Relaxed point defects in Cu2SiTe3 (Cc)

Each is one defect in a periodic cell, named by the atoms that it adds and removes. Nearby atoms may have rearranged, and its site needn't be the most stable one. Unless it was free, the lattice is the bulk crystal's, which may come from another functional.

Si in place of one Cu atom (Cu23Si13Te36, charge +1), relaxed in r2SCAN:
72
Lattice="-10.8475 6.2902 0.041 -10.8475 -6.2902 0.041 2.5015 0 13.7042" pbc="T T T"
Si -10.738 -2.105 0.132
Cu -10.784 2.081 0.069
Si -14.417 4.202 0.145
Si -17.98 -2.123 0.177
Te -11.954 -4.184 0.863
Te -8.356 -2.113 0.945
Te -4.793 0.082 0.889
Te -15.569 2.094 0.863
Te -8.363 2.107 0.897
Te -11.964 4.211 0.895
Te -15.59 -2.126 0.977
Te -12.021 0.024 0.951
Te -19.208 0.055 0.955
Cu -15.889 2.301 3.329
Cu -11.955 -4.183 3.4
Cu -8.394 2.188 3.437
Cu -15.607 -2.041 3.518
Cu -8.496 -1.993 3.475
Si -4.778 -0.038 3.516
Si -12.001 -0.135 3.605
Si -19.12 0.013 3.588
Si -12.108 3.97 3.578
Te -2.325 0.033 4.282
Te -9.6 0.116 4.344
Te -5.973 2.157 4.35
Te -9.55 4.288 4.327
Te -9.567 -4.159 4.356
Te -13.189 -2.205 4.374
Te -6.077 -1.993 4.372
Te -16.732 0.095 4.355
Te -13.665 1.623 4.63
Cu -13.123 -2.105 6.919
Cu -5.908 -2.085 6.916
Cu -16.83 0.021 6.919
Cu -9.625 0.039 6.897
Cu -2.353 0.012 6.853
Cu -9.536 4.213 6.884
Si -9.485 -4.163 7.002
Si -5.897 2.11 6.993
Si -13.162 2.089 7.126
Te 0.089 -0.014 7.738
Te -7.115 4.194 7.73
Te -7.095 -4.167 7.791
Te -10.712 -2.1 7.763
Te -3.5 -2.083 7.758
Te -7.173 -0.023 7.785
Te -10.734 2.15 7.791
Te -3.493 2.113 7.757
Te -14.4 -0.076 7.871
Cu -7.187 -4.24 10.331
Cu -10.783 -2.167 10.307
Cu -3.567 -2.165 10.3
Cu -10.797 2.067 10.333
Cu -3.57 2.05 10.298
Cu -7.155 4.095 10.28
Si -7.11 0.062 10.436
Si 0.124 0.072 10.394
Si -14.335 0.038 10.489
Te -12 -4.202 11.222
Te -8.353 -2.117 11.207
Te -19.154 -0.072 11.203
Te -11.911 -0.05 11.196
Te -4.699 -0.045 11.174
Te -15.61 2.074 11.238
Te -8.388 2.084 11.229
Te -11.972 4.186 11.226
Te -15.584 -2.122 11.254
Cu -11.934 -0.063 13.742
Cu -4.737 -0.017 13.722
Cu -11.867 -4.172 13.755
Cu -19.136 0.011 13.755
Cu -15.498 2.116 13.769

Si in place of one Cu atom (Cu23Si13Te36, charge +2, atomic moments summing to 0.6 μB), relaxed in r2SCAN:
72
Lattice="-10.8475 6.2902 0.041 -10.8475 -6.2902 0.041 2.5015 0 13.7042" pbc="T T T"
Cu -14.382 -4.189 0.066
Si -10.722 -2.173 0.099
Si -3.631 -2.101 0.095
Si -17.934 -2.033 0.14
Cu -18.013 2.081 0.09
Si -10.739 2.073 0.095
Te -11.978 -4.196 0.91
Te -4.828 0.079 0.91
Te -15.616 2.108 0.947
Te -8.169 2.091 0.914
Te -15.573 -2.105 0.976
Te -8.364 -2.14 0.961
Te -12.152 -0.101 0.969
Te -19.268 0.04 0.976
Te -12.067 4.198 0.983
Cu -12.04 -4.129 3.456
Cu -8.461 -2.071 3.501
Cu -15.678 -2.045 3.512
Cu -15.672 2.177 3.496
Cu -8.4 2.17 3.462
Cu -12.035 4.209 3.541
Si -4.761 -0.058 3.558
Si -19.202 -0.049 3.629
Si -11.98 -0.043 3.67
Te -2.338 0.045 4.273
Te -9.557 0.06 4.325
Te -9.621 -4.187 4.376
Te -13.247 -2.084 4.371
Te -6.034 -2.066 4.351
Te -16.799 0.057 4.367
Te -13.243 2.117 4.421
Te -5.979 2.125 4.364
Te -9.615 4.211 4.358
Cu -2.361 0.041 6.837
Cu -13.124 -2.082 6.909
Cu -5.908 -2.092 6.89
Cu -16.842 0.016 6.926
Cu -9.62 0.037 6.884
Cu -9.534 4.205 6.901
Si -9.504 -4.176 7.011
Si -5.889 2.125 7.004
Si -13.141 2.131 7.058
Te -10.718 -2.095 7.75
Te -3.496 -2.067 7.735
Te 0.072 -0.029 7.735
Te -7.105 -4.165 7.779
Te -14.394 -0.037 7.794
Te -7.169 -0.031 7.771
Te -10.726 2.137 7.797
Te -3.486 2.137 7.757
Te -7.122 4.189 7.767
Cu -7.193 -4.248 10.31
Cu -10.799 -2.181 10.287
Cu -3.571 -2.202 10.273
Cu -3.553 2.05 10.29
Cu -10.842 2.072 10.338
Cu -7.121 4.155 10.315
Si -7.072 -0.006 10.408
Si -14.345 0.085 10.431
Si 0.117 0.068 10.381
Te -4.674 -0.058 11.148
Te -11.995 -4.21 11.237
Te -15.551 -2.112 11.228
Te -8.369 -2.135 11.185
Te -19.17 -0.052 11.227
Te -11.933 -0.059 11.166
Te -8.384 2.097 11.156
Te -11.992 4.193 11.224
Te -15.632 2.076 11.259
Cu -4.737 -0.1 13.684
Cu -12.05 0.004 13.693
Cu -8.364 6.241 13.73

One Cu vacancy (Cu63Si32Te96, charge -1), relaxed in r2SCAN:
191
Lattice="11.9619 0 -13.7589 -2.5015 12.5805 -13.7042 2.5015 12.5805 13.7042" pbc="T T T"
Te 7.133 12.63 -23.164
Cu 10.702 6.325 -20.613
Cu 7.087 12.608 -20.603
Te 9.592 8.423 -19.676
Te 5.965 10.485 -19.717
Te 9.519 12.554 -19.704
Te 5.962 14.712 -19.695
Te 9.577 16.779 -19.735
Cu 5.917 10.41 -17.165
Cu 5.878 14.651 -17.153
Cu 9.526 16.697 -17.183
Cu 9.564 8.373 -17.126
Si 9.586 12.637 -17.048
Si 2.352 12.65 -17.034
Te 8.388 6.258 -16.294
Te 4.682 8.371 -16.269
Te 8.33 10.481 -16.251
Te 4.759 12.533 -16.295
Te 8.3 14.662 -16.274
Te 4.705 16.772 -16.251
Te 8.373 18.823 -16.309
Cu 8.422 6.296 -13.715
Cu 4.803 8.378 -13.721
Cu 11.934 12.488 -13.742
Cu 4.7 12.564 -13.736
Cu 1.171 14.672 -13.704
Cu 8.42 14.659 -13.729
Cu 8.333 18.839 -13.749
Si 1.202 10.466 -13.595
Si 8.473 10.482 -13.597
Si 4.812 16.766 -13.606
Te 10.83 2.112 -12.883
Te 10.866 6.419 -12.873
Te 7.211 8.409 -12.876
Te 10.855 10.319 -12.939
Te 3.581 14.692 -12.85
Te 10.833 14.652 -12.881
Te 10.771 18.891 -12.864
Te 7.218 20.973 -12.865
Te 10.835 23.03 -12.851
Te 7.243 4.185 -12.85
Te 3.593 10.455 -12.827
Te -0.083 12.62 -12.816
Te 7.135 12.622 -12.847
Te 7.208 16.74 -12.84
Cu 10.758 10.512 -10.405
Cu 10.778 2.178 -10.331
Cu 7.144 4.23 -10.308
Si 10.838 6.21 -10.264
Cu -0.071 8.464 -10.285
Cu 7.171 8.469 -10.323
Cu 3.519 10.513 -10.278
Cu 10.777 14.745 -10.331
Cu 3.539 14.753 -10.297
Cu -0.101 16.82 -10.286
Cu 7.133 16.802 -10.294
Cu 7.165 21.046 -10.313
Cu 10.754 23.086 -10.301
Si 3.611 6.228 -10.185
Si -0.013 12.521 -10.166
Si 7.222 12.518 -10.209
Si 3.601 18.812 -10.194
Si 10.839 18.802 -10.215
Te 6.021 6.345 -9.451
Te 9.636 12.608 -9.483
Te 6.012 18.924 -9.451
Te 5.967 2.114 -9.404
Te 9.553 4.215 -9.415
Te 2.346 8.397 -9.383
Te 9.594 8.397 -9.438
Te -1.293 10.505 -9.365
Te 5.936 10.506 -9.407
Te 2.394 12.626 -9.421
Te -1.268 14.701 -9.373
Te 5.958 14.688 -9.396
Te 2.316 16.799 -9.394
Te 9.553 16.788 -9.423
Te 9.58 20.971 -9.404
Te 5.94 23.089 -9.402
Cu 2.438 4.206 -6.858
Cu 9.668 4.209 -6.879
Cu 5.969 6.319 -6.89
Cu 13.202 6.316 -6.929
Cu 6.05 10.495 -6.866
Cu 2.341 12.587 -6.854
Cu 9.588 12.597 -6.919
Cu 2.434 16.788 -6.854
Cu 9.669 16.791 -6.883
Cu 5.976 18.896 -6.889
Cu 6.055 23.079 -6.863
Si 6.072 2.123 -6.764
Si 9.686 8.401 -6.802
Cu -1.172 10.497 -6.824
Si 6.067 14.695 -6.759
Si 2.449 20.989 -6.765
Si 9.704 20.991 -6.76
Si 2.447 8.401 -6.739
Si -1.163 14.7 -6.732
Te 4.846 4.197 -6.004
Te 1.176 6.255 -5.973
Te 8.403 6.26 -5.993
Te 4.843 8.417 -5.976
Te 12.076 8.418 -6.016
Te 8.465 10.477 -6.025
Te 4.785 12.547 -5.969
Te 12.021 12.553 -6.011
Te 1.23 14.708 -5.961
Te 8.466 14.705 -6.007
Te 4.847 16.777 -6.003
Te 12.077 16.781 -6.027
Te 1.17 18.843 -5.966
Te 8.411 18.846 -5.987
Te 4.842 20.999 -5.988
Te 1.229 10.469 -5.945
Cu 4.783 4.126 -3.452
Cu 11.994 8.356 -3.475
Cu 8.409 10.403 -3.47
Cu 8.385 14.65 -3.463
Cu 4.797 16.696 -3.451
Cu 12.034 16.712 -3.471
Cu 1.144 2.072 -3.422
Cu 4.749 8.363 -3.428
Cu 1.131 10.328 -3.389
Si 12.087 12.65 -3.36
Cu 1.152 14.623 -3.416
Cu 4.764 20.934 -3.446
Cu 1.176 22.983 -3.443
Si 1.208 6.394 -3.311
Si 8.466 6.361 -3.344
Si 4.852 12.629 -3.316
Si 1.236 18.929 -3.317
Si 8.488 18.938 -3.335
Te 3.624 6.245 -2.579
Te 7.176 8.373 -2.557
Te 10.83 10.479 -2.564
Te 0.03 12.509 -2.555
Te 7.269 12.535 -2.597
Te 10.802 14.669 -2.577
Te 3.644 18.822 -2.576
Te 3.564 2.084 -2.546
Te -0.013 4.196 -2.514
Te 3.586 10.48 -2.51
Te 3.576 14.659 -2.542
Te -0.014 16.753 -2.52
Te 7.22 16.771 -2.548
Te -0.051 20.946 -2.534
Te 3.597 23.058 -2.536
Te -0.038 8.317 -2.37
Cu 14.445 12.559 -0.06
Cu 3.556 6.323 -0.009
Cu 7.304 8.373 -0.01
Cu 7.237 12.568 -0.037
Cu 3.697 14.652 0.006
Cu 10.926 14.673 -0.032
Cu 3.602 18.838 -0.015
Cu 0.069 20.945 0.012
Si 0.063 4.217 0.135
Si 3.728 10.426 0.144
Si 10.945 10.465 0.079
Si 0.094 16.73 0.125
Si 7.349 16.764 0.093
Te 2.379 8.451 0.797
Te 6.115 14.692 0.849
Te 2.472 4.177 0.874
Te 6.013 6.339 0.865
Te 6.132 10.47 0.882
Te 2.434 12.603 0.882
Te 9.668 12.625 0.854
Te 2.488 16.732 0.894
Te 6.044 18.909 0.868
Te 2.478 20.971 0.867
Cu 2.421 8.471 3.339
Cu 6.023 10.504 3.431
Cu 6.052 14.751 3.401
Cu 2.406 16.801 3.441
Si 2.493 12.511 3.519
Si 9.728 12.52 3.504
Te 1.279 6.356 4.271
Te 4.823 8.396 4.299
Te 1.199 10.505 4.305
Te 4.901 12.628 4.268
Te 1.232 14.686 4.332
Te 4.827 16.792 4.307
Te 1.283 18.92 4.287
Cu 1.316 10.5 6.847
Cu 4.855 12.606 6.828
Si 1.339 14.704 6.968
Te 3.727 10.483 7.709
Te 7.29 12.555 7.725
Te 3.733 14.711 7.739
Te 2.533 12.53 11.139
